Relaxed structures: Pm-3n V3Si(110) on Fm-3m PtIn2(110)

1 cell of V3Si(110) on 1 of PtIn2(110), with [001] along [1-10]; the film is strained by −3.4% and −3.4% in the plane and +3.0% along its normal. The learned potential PET-MAD placed the film on the substrate, for up to three pairs of terminations. DFT then relaxed up to 6 Å on each side of the interface, with the rest of the substrate held and the rest of the film rigid, and the same atoms of each slab alone.

The interface (12 In, 6 Pt, 8 Si and 24 V atoms), relaxed in r2SCAN+rVV10:
50
Lattice="4.5161 0 0 0 6.3868 0 0 0 40.32" pbc="T T F"
In 4.514 1.643 7.4
In 4.514 4.732 7.402
Pt 2.256 3.189 7.514
Pt 4.515 6.383 9.642
In 2.257 1.582 9.689
In 2.259 4.801 9.684
In 0 1.597 11.917
Pt 2.258 3.193 11.917
In 0 4.79 11.917
In 2.256 1.578 14.134
In 2.26 4.798 14.194
Pt 0.001 6.364 14.169
In 4.509 1.687 16.285
Pt 2.256 3.228 16.394
In 0.013 4.932 16.609
In 2.215 1.347 18.31
In 2.305 4.364 18.829
Pt 4.512 6.132 19.306
V 4.23 2.163 20.501
V 2.186 0.149 20.639
V 3.51 4.456 21.448
V 1.236 4.355 21.457
V 0.043 0.455 22.087
V 2.301 1.975 22.096
Si 0.042 2.793 23.06
Si 2.306 6.006 23.096
V 2.31 3.61 23.919
V 0.043 5.192 23.913
V 1.195 1.218 24.734
V 3.448 1.212 24.728
V 0.081 3.599 25.557
V 2.337 5.209 25.562
Si 2.331 2.808 26.434
Si 0.073 6.003 26.434
V 2.331 0.403 27.314
V 0.073 2.021 27.316
V 1.203 4.405 28.125
V 3.46 4.408 28.123
V 0.071 0.402 28.946
V 2.33 2.024 28.945
Si 0.071 2.799 29.815
Si 2.328 6.013 29.815
V 2.33 3.673 30.662
V 0.071 5.136 30.664
V 1.202 1.214 31.463
V 3.458 1.212 31.46
V 0.074 3.52 32.421
V 2.331 5.296 32.414
Si 2.332 2.843 33.013
Si 0.074 5.97 33.014

The strained slab of Pm-3n V3Si(110) alone (8 Si and 24 V atoms), relaxed in r2SCAN+rVV10:
32
Lattice="4.5161 0 0 0 6.3868 0 0 0 25.6" pbc="T T F"
V 2.309 0.224 6.603
V 0.051 2.196 6.603
V 1.171 4.407 7.441
V 3.429 4.4 7.439
V 0.044 0.441 8.014
V 2.303 1.979 8.014
Si 0.044 2.792 9.056
Si 2.303 6.015 9.056
V 2.302 3.613 9.9
V 0.044 5.194 9.9
V 1.173 1.21 10.698
V 3.431 1.21 10.698
V 0.043 3.6 11.529
V 2.302 5.207 11.529
Si 2.302 2.806 12.406
Si 0.044 6.001 12.406
V 2.302 0.401 13.286
V 0.044 2.019 13.287
V 1.174 4.403 14.096
V 3.431 4.406 14.094
V 0.042 0.4 14.917
V 2.301 2.022 14.917
Si 0.042 2.797 15.786
Si 2.299 6.011 15.786
V 2.301 3.671 16.633
V 0.042 5.134 16.635
V 1.173 1.212 17.434
V 3.429 1.21 17.432
V 0.045 3.518 18.392
V 2.302 5.294 18.386
Si 2.303 2.841 18.985
Si 0.045 5.968 18.986

The interface (12 In, 6 Pt, 8 Si and 24 V atoms), relaxed in r2SCAN+rVV10:
50
Lattice="4.5161 0 0 0 6.3868 0 0 0 40.32" pbc="T T F"
In 4.514 1.643 7.276
In 4.514 4.732 7.277
Pt 2.256 3.189 7.389
Pt 4.515 6.383 9.517
In 2.257 1.582 9.564
In 2.259 4.801 9.559
In 0 1.597 11.792
Pt 2.258 3.193 11.792
In 0 4.79 11.792
In 2.253 1.592 14.027
In 2.253 4.811 14.04
Pt 4.512 6.382 14.026
In 4.505 1.609 16.221
Pt 2.248 3.235 16.262
In 4.506 4.845 16.382
In 2.242 1.361 18.239
In 2.243 4.637 18.759
Pt 4.502 6.295 18.788
Si 4.482 2.044 19.926
V 4.5 4.429 20.603
V 2.224 2.652 20.721
V 3.349 0.31 21.447
V 1.088 0.318 21.459
V 2.221 4.269 22.198
V 4.477 2.713 22.313
Si 4.479 5.086 23.135
Si 2.22 1.878 23.167
V 4.478 1.068 23.991
V 2.22 5.856 23.985
V 1.088 3.488 24.823
V 3.351 3.486 24.823
V 2.22 1.095 25.642
V 4.476 5.87 25.642
Si 4.477 1.887 26.524
Si 2.219 5.079 26.524
V 2.218 2.674 27.404
V 4.477 4.292 27.406
V 1.093 0.288 28.209
V 3.346 0.29 28.208
V 2.218 4.291 29.03
V 4.475 2.653 29.057
Si 2.217 1.89 29.882
Si 4.476 5.081 29.878
V 4.477 1.052 30.848
V 2.217 5.951 30.771
V 1.098 3.495 31.516
V 3.329 3.504 31.503
V 2.234 1.16 32.4
V 4.479 5.724 32.399
Si 2.22 5.099 33.144

The strained slab of Pm-3n V3Si(110) alone (8 Si and 24 V atoms), relaxed in r2SCAN+rVV10:
32
Lattice="4.5161 0 0 0 6.3868 0 0 0 26.88" pbc="T T F"
Si 4.46 1.771 6.768
V 2.202 2.382 7.515
V 4.463 4.242 7.556
V 1.085 0.222 8.435
V 3.316 0.22 8.429
V 4.459 2.664 9.146
V 2.202 4.177 9.078
Si 2.202 1.831 10.066
Si 4.459 5.011 10.065
V 4.46 1.014 10.942
V 2.201 5.817 10.916
V 1.076 3.429 11.723
V 3.327 3.428 11.724
V 2.202 1.046 12.559
V 4.459 5.822 12.559
Si 4.46 1.839 13.441
Si 2.201 5.03 13.441
V 2.201 2.625 14.321
V 4.46 4.243 14.323
V 1.075 0.24 15.126
V 3.329 0.242 15.125
V 2.201 4.242 15.947
V 4.458 2.604 15.974
Si 2.2 1.842 16.799
Si 4.459 5.032 16.795
V 2.2 5.902 17.688
V 4.459 1.003 17.765
V 1.081 3.446 18.433
V 3.312 3.455 18.42
V 2.216 1.111 19.317
V 4.462 5.675 19.316
Si 2.203 5.051 20.061

The interface (12 In, 6 Pt, 8 Si and 24 V atoms), relaxed in r2SCAN+rVV10:
50
Lattice="4.5161 0 0 0 6.3868 0 0 0 40.32" pbc="T T F"
In 4.514 1.643 7.333
In 4.514 4.732 7.334
Pt 2.256 3.189 7.447
In 2.257 1.582 9.621
In 2.259 4.801 9.616
Pt 4.515 6.383 9.575
In 0 1.597 11.849
Pt 2.258 3.193 11.849
In 0 4.79 11.849
Pt 4.511 0 14.078
In 2.243 1.594 14.099
In 2.261 4.798 14.1
Pt 2.243 3.202 16.323
In 4.447 1.548 16.364
In 0.036 4.86 16.389
In 2.068 1.592 18.453
In 2.408 4.711 18.523
Pt 4.461 0.022 18.848
Si 3.439 1.606 20.645
Si 0.936 4.952 20.65
V 1.137 1.035 21.288
V 3.235 5.53 21.29
V 2.184 3.285 22.151
V 4.442 3.278 22.217
V 3.322 0.829 22.995
V 1.038 5.74 22.997
Si 1.064 1.694 23.867
Si 3.298 4.873 23.865
V 3.315 2.496 24.713
V 1.047 4.072 24.713
V 2.179 0.091 25.531
V 4.438 0.092 25.531
V 1.05 2.479 26.372
V 3.309 4.09 26.371
Si 3.308 1.688 27.253
Si 1.05 4.883 27.253
V 1.051 0.892 28.102
V 3.309 5.676 28.1
V 2.18 3.285 28.923
V 4.438 3.286 28.921
V 3.307 0.911 29.761
V 1.05 5.658 29.763
Si 1.049 1.685 30.577
Si 3.309 4.882 30.577
V 3.307 2.533 31.56
V 1.051 4.03 31.56
V 2.168 0.079 32.209
V 4.433 0.095 32.207
V 1.056 2.351 33.044
V 3.321 4.202 33.038

The strained slab of Pm-3n V3Si(110) alone (8 Si and 24 V atoms), relaxed in r2SCAN+rVV10:
32
Lattice="4.5161 0 0 0 6.3868 0 0 0 25.6" pbc="T T F"
Si 3.291 1.621 6.587
Si 1.033 4.987 6.587
V 1.033 1.013 7.215
V 3.291 5.595 7.215
V 2.162 3.304 8.078
V 4.42 3.304 8.078
V 3.29 0.84 8.96
V 1.032 5.768 8.96
Si 1.032 1.724 9.802
Si 3.291 4.885 9.802
V 3.29 2.514 10.652
V 1.033 4.094 10.651
V 2.162 0.111 11.474
V 4.42 0.111 11.474
V 1.031 2.498 12.315
V 3.291 4.11 12.314
Si 3.29 1.707 13.196
Si 1.032 4.902 13.196
V 1.033 0.912 14.044
V 3.291 5.695 14.043
V 2.162 3.304 14.866
V 4.42 3.305 14.863
V 3.289 0.93 15.704
V 1.032 5.678 15.705
Si 1.031 1.705 16.519
Si 3.291 4.901 16.52
V 3.289 2.553 17.502
V 1.033 4.05 17.503
V 4.415 0.115 18.15
V 2.15 0.099 18.151
V 1.038 2.371 18.986
V 3.303 4.221 18.98
